Relaxed surfaces of Ti2Tc2C3 (C2/m)

Miller indices refer to the conventional cell with roughly a = 10.2 Å, b = 3.0 Å, c = 5.2 Å, beta = 103.0°. A slab's termination, or an adsorbate's site, needn't be the most stable one. Unless it was free, the lattice is the bulk crystal's, which may come from another functional.

A (31-1) slab (15 C, 10 Tc and 10 Ti atoms), relaxed in r2SCAN:
35
Lattice="6.114 0 0 2.7386 5.8945 0 0 0 23.7905" pbc="T T F"
C 2.993 2.824 7.528
C 6.043 2.967 7.465
C 2.838 5.851 7.468
Ti 4.423 4.363 7.612
Ti 4.594 1.442 7.662
Tc 1.334 1.544 7.713
Tc 7.698 4.288 7.797
Tc 5.981 3.029 9.612
Ti 0.196 0.041 9.71
C 4.669 1.442 9.725
C 4.478 4.408 9.661
Ti 3.025 2.855 9.762
C 7.601 4.363 9.759
Tc 6.062 5.781 9.89
Tc 4.456 4.489 11.709
C 0.232 0.011 11.839
Ti 4.787 1.467 11.89
C 3.161 2.903 11.895
Ti 7.65 4.339 11.9
C 6.091 5.796 11.952
Tc 1.867 1.317 12.081
Tc 0.26 0.025 13.9
C 4.835 1.444 14.031
Ti 3.298 2.951 14.029
C 1.845 1.398 14.13
C 7.768 4.364 14.065
Ti 6.127 5.766 14.08
Tc 6.455 2.778 14.178
Tc 4.738 1.518 15.994
Tc 4.988 4.262 16.077
Ti 7.843 4.364 16.128
Ti 1.9 1.444 16.179
C 6.393 2.839 16.326
C 3.329 2.982 16.263
C 6.224 5.85 16.322

A (001) slab (9 C, 6 Tc and 6 Ti atoms), relaxed in r2SCAN:
21
Lattice="3.0044 0 0 1.5022 5.0822 0 0 0 28.5846" pbc="T T F"
Tc 3.004 2.839 7.637
C 1.502 4.13 7.904
Ti 1.502 0.363 8.601
C 3.004 1.86 9.237
Ti 1.502 3.295 10.006
C 3.004 4.709 10.541
Tc 3.004 0.985 11.043
Tc 3.004 3.71 12.531
C 1.502 5.046 13.025
Ti 1.502 1.364 13.603
C 3.004 2.793 14.292
Ti 1.502 4.222 14.981
C 1.502 0.54 15.56
Tc 3.004 1.876 16.054
Tc 3.004 4.601 17.542
C 3.004 0.877 18.044
Ti 1.502 2.291 18.578
C 3.004 3.726 19.347
Ti 3.004 0.141 19.984
C 1.502 1.456 20.68
Tc 3.004 2.747 20.948

A (201) slab (12 C, 8 Tc and 8 Ti atoms), relaxed in r2SCAN:
28
Lattice="3.0044 0 0 1.5022 8.2691 0 0 0 26.4257" pbc="T T F"
Tc 3.004 0.173 7.486
C 3.004 7.16 7.61
Ti 1.502 5.758 8.256
C 3.004 4.274 8.39
Ti 1.502 2.85 8.818
C 3.004 1.257 9.154
Tc 3.004 8.146 9.641
Tc 3.004 4.662 10.515
C 1.502 3.286 10.879
Ti 3.004 1.809 11.236
C 1.502 0.318 11.648
Ti 1.502 7.06 11.971
C 3.004 5.597 12.383
Tc 1.502 4.249 12.752
Tc 1.502 0.649 13.673
C 1.502 7.57 14.042
Ti 3.004 6.107 14.455
C 1.502 4.58 14.777
Ti 3.004 3.089 15.189
C 1.502 1.612 15.547
Tc 3.004 0.236 15.911
Tc 1.502 5.021 16.785
C 3.004 3.641 17.271
Ti 1.502 2.048 17.607
C 3.004 0.624 18.036
Ti 3.004 7.409 18.169
C 1.502 6.007 18.816
Tc 3.004 4.725 18.94

A (101) slab (15 C, 10 Tc and 10 Ti atoms), relaxed in r2SCAN:
35
Lattice="3.0044 0 0 0 12.6514 0 0 0 23.0447" pbc="T T F"
C 1.502 1.815 7.203
C 1.502 8.317 7.346
C 1.502 11.429 7.342
Tc 0 3.106 7.447
Ti 0 0.267 7.528
Tc 0 7.014 7.534
Ti 0 9.943 7.472
Tc 1.502 2.117 9.439
C 0 3.576 9.356
Ti 1.502 5.119 9.351
C 0 6.752 9.422
Tc 1.502 11.346 9.511
Ti 1.502 8.377 9.553
C 0 9.897 9.556
C 1.502 5.12 11.447
Tc 0 6.511 11.421
Ti 0 0.56 11.539
C 1.502 2.082 11.522
Ti 0 3.604 11.505
Tc 0 10.304 11.624
C 1.502 11.695 11.597
Tc 1.502 5.47 13.534
C 0 6.918 13.489
Ti 1.502 8.439 13.492
Tc 1.502 2.047 13.606
C 0 10.064 13.622
C 0 0.588 13.688
Ti 1.502 11.697 13.694
Ti 0 3.898 15.517
Tc 0 9.802 15.51
Tc 0 1.058 15.598
Ti 0 6.873 15.573
C 1.502 5.387 15.703
C 1.502 8.499 15.699
C 1.502 2.35 15.841
